Relaxed structures from a DFT study of interstitial C in a stack of amorphous SiO2 between Ru(0001) electrodes with 1.1 more O per nm²

They can include metastable forms and reference structures, such as a clean host or a free molecule. Learned potentials proposed many of the starting structures, and made any amorphous part.

A periodic cell (CO74Ru75Si36), relaxed in r2SCAN:
186
Lattice="9.7515 0 0 0.3751 9.7442 0 0.5397 -0.2174 29.5115" pbc="T T T"
Ru 9.449 0.494 0.045
Ru 7.564 2.502 0.03
Ru 3.082 3.813 0.008
Ru 5.707 4.441 0.033
Ru 1.24 5.753 0.032
Ru 3.779 6.334 0.011
Ru 6.459 7.002 0.038
Ru 9.085 7.686 0.049
Ru 4.582 8.923 0.035
Ru 1.945 8.369 0.08
Ru 7.21 9.604 0.05
Ru 3.813 0.755 2.049
Ru 6.44 1.412 2.046
Ru 1.943 2.707 2.04
Ru 1.19 0.122 2.096
Ru 9.081 2.047 2.084
Ru 4.565 3.348 2.054
Ru 7.191 4.001 2.068
Ru 9.821 4.643 2.071
Ru 2.7 5.291 2.102
Ru 5.326 5.948 2.061
Ru 7.936 6.6 2.067
Ru 0.788 7.23 2.113
Ru 3.461 7.884 2.102
Ru 6.082 8.541 2.085
Ru 8.708 9.194 2.087
Ru 9.456 0.55 4.235
Ru 2.333 1.2 4.231
Ru 4.964 1.838 4.198
Ru 7.577 2.48 4.224
Ru 0.458 3.132 4.243
Ru 3.077 3.774 4.223
Ru 5.707 4.431 4.221
Ru 8.33 5.082 4.209
Ru 1.203 5.728 4.211
Ru 3.836 6.382 4.223
Ru 6.455 7.029 4.232
Ru 9.081 7.674 4.232
Ru 1.947 8.335 4.219
Ru 4.583 8.983 4.207
Ru 7.196 9.637 4.218
Ru 3.847 0.747 6.322
Ru 9.825 4.668 6.333
Ru 8.7 9.192 6.319
Ru 1.207 0.108 6.365
Ru 6.456 1.407 6.394
Ru 9.086 2.056 6.375
Ru 1.952 2.703 6.384
Ru 4.583 3.345 6.375
Ru 7.21 4 6.362
Ru 2.701 5.301 6.375
Ru 5.324 5.949 6.363
Ru 7.963 6.574 6.362
Ru 0.851 7.25 6.358
Ru 3.452 7.91 6.364
Ru 6.066 8.553 6.369
Ru 4.949 1.865 8.412
Ru 7.528 2.486 8.426
Ru 3.119 3.831 8.429
Ru 5.685 4.395 8.411
Ru 8.316 5.046 8.442
Ru 1.261 5.731 8.416
Ru 3.809 6.395 8.412
Ru 6.486 7.086 8.417
Ru 9.055 7.724 8.387
Ru 1.985 8.306 8.425
Ru 4.525 8.968 8.416
Ru 7.228 9.645 8.418
Ru 9.419 0.522 8.497
Ru 2.438 1.167 8.539
Ru 0.47 3.228 8.524
C 0.852 1.629 9.514
O 7.794 7.812 10.071
O 8.073 5.181 10.409
Si 8.078 6.605 11.158
O 9.539 6.846 11.858
O 6.857 6.681 12.221
O 5.506 8.931 12.627
O 2.682 0.563 12.871
O 4.293 6.536 12.995
Si 5.693 7.359 13.085
O 1.822 5.631 13.151
Si 0.701 6.827 13.182
O 1.514 8.209 13.386
Si 4.196 0.221 13.457
O 4.949 1.591 13.892
Si 3.297 5.59 13.864
O 4.033 4.143 14.001
Si 2.38 9.361 14.065
O 9.408 6.772 14.422
O 6.176 7.312 14.615
O 0.406 2.728 14.733
O 3.893 9.026 14.658
Si 4.37 2.796 14.845
O 7.956 4.451 14.751
O 1.185 0.363 15.243
O 2.979 2.269 15.443
O 2.972 6.15 15.357
Si 8.682 5.801 15.456
Si 9.03 3.52 15.564
Si 1.452 1.904 15.682
O 5.391 3.022 16.088
O 9.761 4.857 16.233
Si 6.271 7.243 16.208
O 7.714 6.562 16.482
O 8.488 2.53 16.754
Si 3.45 6.54 16.835
O 6.272 8.733 16.809
O 5.077 6.361 16.872
O 1.185 2.31 17.24
O 3.12 8.088 17.202
Si 5.621 2.736 17.675
O 6.297 1.287 17.968
Si 9.534 2.59 18.037
O 2.678 5.684 17.992
Si 6.196 9.518 18.214
O 4.176 2.828 18.403
O 6.575 3.833 18.356
O 4.303 -0.126 18.746
O 9.19 4.021 18.74
Si 3.399 8.657 18.695
O 2.132 9.521 19.122
O 9.575 1.516 19.251
Si 7.715 4.45 19.3
O 7.394 6.029 19.318
O 7.04 8.703 19.315
Si 2.812 5.989 19.602
O 3.699 7.365 19.66
Si 3.633 3.067 19.901
Si 1.188 1.004 19.992
O 2.25 2.237 20.108
Si 7.542 7.415 20.131
O 3.428 4.642 20.215
O 9.109 7.632 20.386
O 1.537 6.337 20.518
O 7.699 3.851 20.809
O 4.795 2.659 20.969
O 0.833 0.38 21.423
Si 10.052 6.83 21.417
O 6.784 7.229 21.557
O 9.368 5.503 22.049
Si 8.482 4.156 22.183
O 3.598 1.032 22.481
Si 4.662 2.251 22.516
O 10.275 7.878 22.633
O 9.403 2.907 22.684
Si 1.282 9.306 22.806
Si 6.698 7.87 23.036
O 7.755 9.131 23.091
O 5.993 1.629 23.18
O 5.223 8.493 23.232
O 7.344 4.353 23.304
O 2.702 8.725 23.297
O 4.151 3.496 23.429
Si 4.048 9.537 23.516
O 0.54 0.7 23.919
Si 6.945 0.641 24.035
Si 9.512 2.112 24.107
O 6.939 6.758 24.193
O 8.063 1.623 24.628
Si 7.062 5.199 24.642
Si 4.201 4.123 24.922
O 3.784 0.52 24.96
O 3.258 5.411 25.089
O 10.11 3.123 25.23
O 6.275 -0.159 25.26
O 5.704 4.594 25.291
O 8.237 4.977 25.72
O 3.625 2.989 25.967
Si 9.636 4.336 26.241
O 0.94 5.573 26.212
Si 3.811 1.432 26.281
O 2.712 7.674 26.312
Si 2.481 6.048 26.369
Si 5.961 -0.19 26.83
O 5.263 1.308 27.077
O 2.72 0.615 27.205
O 5.047 8.568 27.23
Si 3.334 8.665 27.472
O 7.686 9.218 27.575
O 9.479 3.736 27.747
O 3.051 5.463 27.789
Ru 2.817 0.973 29.507
Ru 5.463 1.643 29.489
Ru 0.938 2.944 29.506
Ru 8.872 4.84 29.501
